Relaxed structures from a DFT study of Bi on W's site at the top of the slip by 1/2[1-11] on (110) in W (Im-3m)

They can include metastable forms and reference structures, such as a clean host or a free molecule. Learned potentials proposed many of the starting structures, and made any amorphous part.

A guest at one site (BiW119), relaxed in r2SCAN with the slip held:
120
Lattice="7.3183 -5.1748 0 1.8296 10.3497 0 0.4574 -1.2937 22.5901" pbc="T T T"
W 5.49 -3.882 1.025
W 1.829 -1.293 1.025
W 4.574 -1.294 1.025
W 7.318 -1.294 1.024
W 0.915 1.294 1.026
W 3.659 1.294 1.024
W 6.403 1.293 1.026
W 2.744 3.882 1.022
W 5.488 3.881 1.023
W 8.233 3.881 1.023
W 1.83 6.468 1.022
W 4.575 6.469 1.027
W 7.321 -5.175 3.264
W 3.66 -2.586 3.265
W 6.401 -2.587 3.265
W 2.747 0 3.265
W 5.487 0 3.265
W 8.234 -0.002 3.263
W 1.828 2.587 3.263
W 4.571 2.589 3.264
W 7.317 2.587 3.259
W 3.66 5.175 3.261
W 6.406 5.174 3.265
W 2.743 7.764 3.264
W 5.488 -3.881 5.5
W 1.837 -1.298 5.497
W 4.574 -1.293 5.515
W 7.311 -1.291 5.497
W 0.915 1.294 5.498
W 3.66 1.294 5.5
W 6.401 1.297 5.494
W 2.743 3.882 5.496
W 5.49 3.881 5.502
W 8.234 3.881 5.496
W 1.829 6.468 5.494
W 4.576 6.466 5.495
W 7.309 -5.209 7.704
W 3.668 -2.598 7.725
W 6.401 -2.587 7.745
W 2.747 0 7.746
W 5.481 0.012 7.725
W 8.224 0.016 7.723
W 1.839 2.621 7.705
W 4.575 2.588 7.733
W 7.32 2.584 7.727
W 3.658 5.178 7.726
W 6.401 5.172 7.731
W 2.754 7.747 7.724
W 5.42 -3.889 10.026
W 1.855 -1.451 9.968
W 4.574 -1.294 9.963
W 7.292 -1.137 9.966
Bi 0.917 1.296 10.049
W 3.73 1.296 10.029
W 6.414 1.329 9.98
W 8.226 3.837 9.97
W 2.747 3.93 9.97
W 5.487 3.881 9.969
W 4.565 6.432 9.98
W 1.831 6.468 10.004
W 3.197 -1.282 12.415
W 5.95 -1.301 12.415
W 5.043 1.301 12.448
W 7.765 1.282 12.431
W 1.394 3.911 12.445
W 4.122 3.882 12.414
W 6.857 3.878 12.416
W 3.213 6.48 12.428
W 5.937 6.462 12.447
W 2.266 9.024 12.447
W 6.834 -3.853 12.487
W 2.309 1.266 12.488
W 5.027 -2.583 14.669
W 7.774 -2.585 14.682
W 1.374 -0.003 14.683
W 4.119 -0.004 14.67
W 6.864 -0.003 14.676
W 3.202 2.592 14.671
W 5.947 2.59 14.671
W 8.691 2.587 14.668
W 2.289 5.174 14.668
W 5.029 5.173 14.671
W 7.776 5.17 14.67
W 4.114 7.765 14.676
W 6.859 -3.88 16.902
W 3.204 -1.293 16.904
W 5.943 -1.294 16.904
W 2.288 1.293 16.902
W 5.03 1.294 16.903
W 7.775 1.292 16.903
W 1.375 3.882 16.907
W 4.117 3.883 16.907
W 6.861 3.879 16.906
W 3.202 6.47 16.903
W 5.948 6.467 16.902
W 2.285 9.056 16.907
W 5.032 -2.588 19.141
W 7.775 -2.588 19.139
W 1.373 0 19.14
W 4.116 0 19.141
W 6.861 0.001 19.139
W 3.203 2.588 19.142
W 5.947 2.587 19.139
W 8.692 2.587 19.141
W 2.286 5.175 19.141
W 5.031 5.176 19.139
W 7.774 5.174 19.141
W 4.117 7.761 19.139
W 6.862 -3.881 21.38
W 3.201 -1.293 21.38
W 5.945 -1.294 21.379
W 2.286 1.293 21.38
W 5.032 1.293 21.379
W 7.775 1.294 21.378
W 1.37 3.882 21.379
W 4.117 3.881 21.378
W 6.861 3.882 21.379
W 3.204 6.468 21.38
W 5.946 6.469 21.38
W 2.288 9.056 21.378

A guest at one site (BiW119), relaxed in r2SCAN with the slip held:
120
Lattice="7.3183 -5.1748 0 1.8296 10.3497 0 0.4574 -1.2937 22.5901" pbc="T T T"
W 5.487 -3.88 1.021
W 1.832 -1.295 1.021
W 4.573 -1.295 1.02
W 7.321 -1.296 1.021
W 0.914 1.294 1.02
W 3.656 1.296 1.022
W 6.402 1.292 1.017
W 2.746 3.883 1.016
W 5.492 3.879 1.021
W 8.233 3.881 1.02
W 1.827 6.471 1.021
W 4.574 6.469 1.019
W 7.319 -5.175 3.25
W 3.659 -2.587 3.275
W 6.398 -2.582 3.252
W 2.75 -0.003 3.252
W 5.491 0.002 3.257
W 8.233 0 3.26
W 1.831 2.588 3.261
W 4.573 2.587 3.262
W 7.317 2.587 3.26
W 3.658 5.173 3.256
W 6.398 5.178 3.252
W 2.75 7.756 3.252
W 0.94 1.328 5.442
W 8.209 3.848 5.441
W 5.484 -3.878 5.502
W 1.834 -1.297 5.503
W 4.575 -1.292 5.49
W 7.314 -1.283 5.496
W 3.671 1.292 5.497
W 6.398 1.285 5.498
W 2.75 3.89 5.497
W 5.477 3.882 5.496
W 1.833 6.458 5.496
W 4.572 6.467 5.491
W 3.659 -2.588 7.743
W 6.374 -2.511 7.745
W 2.822 0 7.743
W 5.498 0.009 7.742
W 8.234 0 7.739
W 1.835 2.603 7.734
W 4.574 2.588 7.739
W 7.312 2.573 7.734
W 3.649 5.164 7.742
W 6.326 5.176 7.744
W 2.775 7.686 7.746
Bi 7.317 -5.177 7.778
W 5.461 -3.887 9.993
W 1.859 -1.29 9.997
W 4.572 -1.304 10.012
W 7.317 -1.276 9.991
W 3.677 1.295 9.987
W 6.39 1.299 9.986
W 2.758 3.876 9.989
W 5.47 3.88 9.991
W 1.829 6.452 9.989
W 4.575 6.477 10.012
W 0.936 1.365 10.08
W 8.213 3.812 10.083
W 3.183 -1.299 12.43
W 5.944 -1.286 12.433
W 2.29 1.294 12.444
W 5.029 1.286 12.425
W 7.781 1.295 12.418
W 1.367 3.879 12.421
W 4.119 3.892 12.427
W 6.859 3.877 12.448
W 3.204 6.462 12.431
W 5.966 6.475 12.427
W 6.861 -3.89 12.455
W 2.284 9.064 12.457
W 5.029 -2.585 14.674
W 7.776 -2.587 14.671
W 1.376 -0.003 14.677
W 4.12 0 14.673
W 6.864 0 14.666
W 3.203 2.588 14.669
W 5.945 2.587 14.67
W 8.692 2.587 14.672
W 2.283 5.174 14.667
W 5.027 5.175 14.673
W 7.772 5.179 14.678
W 4.12 7.759 14.674
W 6.86 -3.881 16.903
W 3.202 -1.294 16.903
W 5.948 -1.293 16.902
W 2.288 1.294 16.903
W 5.032 1.294 16.9
W 7.775 1.293 16.901
W 1.373 3.881 16.9
W 4.117 3.881 16.901
W 6.859 3.88 16.902
W 3.201 6.468 16.902
W 5.946 6.47 16.904
W 2.287 9.056 16.902
W 5.031 -2.587 19.137
W 7.775 -2.586 19.138
W 1.371 -0.001 19.137
W 4.118 0 19.137
W 6.862 0 19.135
W 3.202 2.586 19.135
W 5.945 2.588 19.138
W 8.689 2.587 19.137
W 2.288 5.174 19.136
W 5.031 5.174 19.136
W 7.777 5.175 19.137
W 4.116 7.762 19.137
W 6.861 -3.882 21.376
W 3.201 -1.293 21.376
W 5.945 -1.294 21.378
W 2.288 1.295 21.374
W 5.032 1.293 21.373
W 7.776 1.293 21.373
W 1.372 3.881 21.372
W 4.117 3.882 21.378
W 6.861 3.881 21.375
W 3.202 6.469 21.375
W 5.946 6.468 21.375
W 2.288 9.056 21.377

A guest at one site (BiW119), relaxed in r2SCAN with the slip held:
120
Lattice="7.3183 -5.1748 0 1.8296 10.3497 0 0.4574 -1.2937 22.5901" pbc="T T T"
W 5.482 -3.879 1.01
W 1.834 -1.299 1.01
W 4.574 -1.293 1.031
W 7.313 -1.289 1.01
W 0.915 1.294 1.006
W 3.666 1.291 1.01
W 6.406 1.296 1.015
W 2.746 3.882 1.018
W 5.489 3.881 1.02
W 8.232 3.881 1.019
W 1.829 6.468 1.02
W 4.572 6.466 1.016
W 7.29 -5.214 3.197
W 1.857 2.625 3.197
W 3.657 -2.588 3.251
W 6.4 -2.584 3.256
W 2.749 -0.003 3.257
W 5.491 0.001 3.251
W 8.23 0.011 3.261
W 4.587 2.588 3.26
W 7.31 2.577 3.262
W 3.667 5.185 3.263
W 6.39 5.175 3.261
W 2.748 7.752 3.261
W 5.408 -3.88 5.511
W 1.858 -1.366 5.512
W 4.575 -1.293 5.511
W 7.289 -1.222 5.514
Bi 0.915 1.296 5.514
W 3.74 1.291 5.51
W 6.412 1.303 5.51
W 2.755 3.894 5.51
W 5.489 3.88 5.513
W 8.223 3.869 5.51
W 1.829 6.468 5.509
W 4.566 6.459 5.51
W 7.293 -5.21 7.826
W 3.656 -2.588 7.765
W 6.401 -2.586 7.758
W 2.746 -0.002 7.759
W 5.492 0.002 7.765
W 8.23 0.01 7.753
W 1.854 2.622 7.826
W 4.588 2.586 7.754
W 7.313 2.579 7.753
W 3.664 5.184 7.753
W 6.389 5.177 7.754
W 2.748 7.752 7.753
W 5.48 -3.877 10.016
W 1.837 -1.296 10.008
W 4.575 -1.294 9.974
W 7.311 -1.291 10.009
W 0.915 1.293 10.016
W 3.669 1.287 10.016
W 6.406 1.293 10
W 2.749 3.883 9.988
W 5.487 3.882 9.986
W 8.228 3.88 9.986
W 1.829 6.468 9.993
W 4.572 6.47 10.001
W 6.86 -3.882 12.438
W 3.208 -1.291 12.429
W 5.939 -1.299 12.429
W 2.287 1.296 12.437
W 5.031 1.3 12.436
W 7.775 1.292 12.428
W 1.367 3.883 12.425
W 4.114 3.879 12.42
W 6.864 3.883 12.419
W 3.203 6.47 12.428
W 5.945 6.461 12.437
W 2.293 9.056 12.426
W 5.031 -2.587 14.67
W 7.775 -2.588 14.668
W 1.373 0 14.668
W 4.117 -0.001 14.669
W 6.862 -0.001 14.668
W 3.201 2.59 14.669
W 5.946 2.587 14.665
W 8.689 2.589 14.666
W 2.288 5.174 14.665
W 5.032 5.175 14.666
W 7.776 5.173 14.668
W 4.116 7.764 14.667
W 6.861 -3.881 16.897
W 3.201 -1.294 16.898
W 5.946 -1.293 16.897
W 2.286 1.294 16.897
W 5.033 1.293 16.897
W 7.776 1.294 16.894
W 1.371 3.882 16.897
W 4.117 3.88 16.895
W 6.86 3.882 16.897
W 3.203 6.468 16.896
W 5.946 6.468 16.897
W 2.287 9.055 16.896
W 5.031 -2.587 19.133
W 7.776 -2.587 19.132
W 1.372 0 19.133
W 4.116 0 19.133
W 6.861 0 19.135
W 3.203 2.588 19.13
W 5.946 2.587 19.129
W 8.69 2.587 19.13
W 2.287 5.175 19.129
W 5.032 5.175 19.135
W 7.776 5.174 19.132
W 4.116 7.762 19.133
W 6.859 -3.88 21.372
W 3.204 -1.295 21.371
W 5.945 -1.295 21.371
W 2.287 1.294 21.372
W 5.028 1.296 21.372
W 7.774 1.29 21.367
W 1.375 3.879 21.372
W 4.118 3.884 21.368
W 6.864 3.879 21.372
W 3.199 6.471 21.373
W 5.947 6.47 21.371
W 2.286 9.055 21.372

A guest at one site (BiW119), relaxed in r2SCAN with the slip held:
120
Lattice="7.3183 -5.1748 0 1.8296 10.3497 0 0.4574 -1.2937 22.5901" pbc="T T T"
W 5.484 -3.878 1.015
W 1.834 -1.298 1.017
W 4.576 -1.292 1.008
W 7.315 -1.283 1.018
W 0.942 1.333 0.956
W 3.671 1.294 1.018
W 6.396 1.284 1.019
W 8.207 3.843 0.955
W 2.752 3.891 1.019
W 5.477 3.88 1.017
W 1.832 6.457 1.018
W 4.572 6.467 1.008
Bi 7.318 -5.177 3.275
W 3.659 -2.587 3.272
W 6.376 -2.514 3.272
W 2.825 -0.002 3.269
W 5.496 0.01 3.272
W 8.233 0 3.271
W 1.84 2.6 3.271
W 4.574 2.588 3.272
W 7.308 2.575 3.271
W 3.651 5.164 3.272
W 6.322 5.179 3.27
W 2.773 7.687 3.272
W 5.484 -3.877 5.525
W 1.834 -1.298 5.525
W 4.576 -1.292 5.531
W 7.315 -1.284 5.521
W 3.671 1.294 5.521
W 6.397 1.284 5.519
W 2.752 3.891 5.52
W 5.477 3.88 5.521
W 1.833 6.458 5.521
W 4.571 6.467 5.532
W 0.944 1.333 5.584
W 8.204 3.843 5.585
W 3.66 -2.588 7.741
W 7.318 -5.175 7.766
W 6.4 -2.581 7.767
W 2.752 -0.004 7.765
W 5.489 0.003 7.756
W 8.233 0 7.754
W 1.833 2.589 7.755
W 4.574 2.588 7.754
W 7.315 2.584 7.756
W 3.658 5.173 7.756
W 6.396 5.179 7.765
W 2.748 7.756 7.767
W 5.487 -3.88 9.992
W 1.831 -1.296 9.99
W 4.575 -1.296 9.999
W 7.32 -1.296 9.99
W 0.914 1.294 9.994
W 3.655 1.297 9.992
W 6.401 1.292 10.001
W 2.745 3.885 10
W 5.493 3.878 9.991
W 8.235 3.879 9.993
W 1.827 6.471 9.992
W 4.574 6.471 9.999
W 6.86 -3.881 12.424
W 3.2 -1.295 12.426
W 5.946 -1.292 12.423
W 2.289 1.292 12.427
W 5.032 1.29 12.426
W 7.776 1.295 12.429
W 1.373 3.879 12.426
W 4.116 3.883 12.425
W 6.859 3.883 12.424
W 3.202 6.468 12.425
W 5.946 6.47 12.426
W 2.287 9.057 12.423
W 5.031 -2.587 14.663
W 7.775 -2.586 14.663
W 1.371 -0.001 14.662
W 4.117 0 14.663
W 6.861 0 14.66
W 3.202 2.586 14.661
W 5.945 2.588 14.665
W 8.69 2.587 14.662
W 2.288 5.175 14.663
W 5.032 5.175 14.662
W 7.777 5.175 14.662
W 4.117 7.762 14.663
W 6.861 -3.881 16.893
W 3.2 -1.293 16.893
W 5.945 -1.294 16.895
W 2.287 1.295 16.891
W 5.032 1.293 16.89
W 7.776 1.293 16.891
W 1.372 3.88 16.889
W 4.116 3.882 16.895
W 6.862 3.88 16.892
W 3.201 6.469 16.892
W 5.946 6.468 16.894
W 2.287 9.056 16.893
W 5.03 -2.588 19.128
W 7.778 -2.589 19.129
W 1.372 0 19.129
W 4.114 0.002 19.129
W 6.859 -0.002 19.125
W 3.204 2.589 19.125
W 5.949 2.586 19.13
W 8.69 2.587 19.128
W 2.285 5.177 19.13
W 5.032 5.176 19.128
W 7.774 5.176 19.129
W 4.119 7.761 19.129
W 6.855 -3.875 21.36
W 3.209 -1.297 21.361
W 5.948 -1.292 21.367
W 2.288 1.295 21.368
W 5.031 1.294 21.371
W 7.774 1.292 21.368
W 1.373 3.881 21.371
W 4.115 3.879 21.367
W 6.854 3.884 21.361
W 3.207 6.463 21.36
W 5.946 6.468 21.382
W 2.287 9.056 21.357

A guest at one site (BiW119), relaxed in r2SCAN with the slip held:
120
Lattice="7.3183 -5.1748 0 1.8296 10.3497 0 0.4574 -1.2937 22.5901" pbc="T T T"
W 4.574 -1.294 1.028
W 7.289 -1.219 1.029
Bi 0.916 1.297 1.028
W 3.74 1.291 1.026
W 6.411 1.304 1.028
W 2.754 3.893 1.029
W 5.488 3.881 1.028
W 8.225 3.868 1.028
W 1.829 6.468 1.028
W 4.567 6.459 1.028
W 7.237 6.47 1.027
W 3.687 8.982 1.028
W 7.29 -5.214 3.342
W 3.657 -2.589 3.291
W 6.399 -2.584 3.286
W 2.749 -0.004 3.285
W 5.491 0.002 3.291
W 8.23 0.011 3.282
W 1.858 2.625 3.343
W 4.587 2.588 3.282
W 7.311 2.578 3.28
W 3.666 5.185 3.28
W 6.391 5.175 3.281
W 2.748 7.751 3.281
W 5.482 -3.878 5.529
W 1.833 -1.298 5.529
W 4.574 -1.294 5.508
W 7.314 -1.288 5.529
W 0.915 1.294 5.533
W 3.666 1.29 5.528
W 6.405 1.296 5.523
W 2.746 3.883 5.522
W 5.488 3.881 5.519
W 8.232 3.879 5.521
W 1.83 6.468 5.52
W 4.573 6.466 5.522
W 7.318 -5.175 7.753
W 3.66 -2.586 7.754
W 6.401 -2.586 7.753
W 2.746 -0.002 7.752
W 5.488 -0.001 7.754
W 8.235 -0.003 7.751
W 1.831 2.588 7.753
W 4.571 2.59 7.75
W 7.317 2.585 7.757
W 3.661 5.178 7.758
W 6.406 5.172 7.751
W 2.742 7.764 7.751
W 5.489 -3.882 9.99
W 1.829 -1.294 9.991
W 4.574 -1.293 9.989
W 7.319 -1.291 9.992
W 0.915 1.293 9.989
W 3.659 1.293 9.99
W 6.403 1.296 9.984
W 2.745 3.878 9.994
W 5.49 3.883 9.995
W 8.232 3.881 9.994
W 1.828 6.469 9.995
W 4.575 6.468 9.986
W 6.861 -3.88 12.422
W 3.202 -1.295 12.421
W 5.946 -1.295 12.421
W 2.286 1.295 12.421
W 5.033 1.295 12.42
W 7.777 1.291 12.421
W 1.371 3.882 12.425
W 4.117 3.882 12.422
W 6.861 3.881 12.426
W 3.202 6.47 12.424
W 5.945 6.466 12.42
W 2.286 9.056 12.423
W 5.031 -2.587 14.66
W 7.776 -2.588 14.659
W 1.372 0 14.659
W 4.116 0.001 14.657
W 6.86 0 14.661
W 3.202 2.588 14.658
W 5.946 2.587 14.655
W 8.691 2.586 14.659
W 2.287 5.176 14.655
W 5.032 5.175 14.663
W 7.776 5.174 14.658
W 4.117 7.762 14.658
W 6.859 -3.88 16.89
W 3.204 -1.295 16.889
W 5.945 -1.294 16.888
W 2.287 1.294 16.889
W 5.029 1.296 16.89
W 7.774 1.291 16.884
W 1.374 3.879 16.891
W 4.119 3.883 16.885
W 6.864 3.879 16.891
W 3.2 6.47 16.891
W 5.947 6.47 16.888
W 2.287 9.056 16.889
W 5.031 -2.587 19.139
W 7.771 -2.582 19.118
W 1.372 0 19.115
W 4.124 -0.003 19.117
W 6.863 0.003 19.124
W 3.202 2.589 19.125
W 5.946 2.587 19.128
W 8.69 2.587 19.126
W 2.287 5.175 19.128
W 5.029 5.171 19.125
W 7.769 5.178 19.118
W 4.121 7.757 19.117
W 2.315 1.333 21.305
W 2.258 9.015 21.307
W 6.858 -3.878 21.365
W 3.206 -1.297 21.366
W 5.948 -1.292 21.358
W 5.043 1.294 21.368
W 7.767 1.283 21.371
W 1.37 3.893 21.369
W 4.124 3.891 21.371
W 6.849 3.881 21.369
W 3.205 6.458 21.369
W 5.944 6.468 21.359
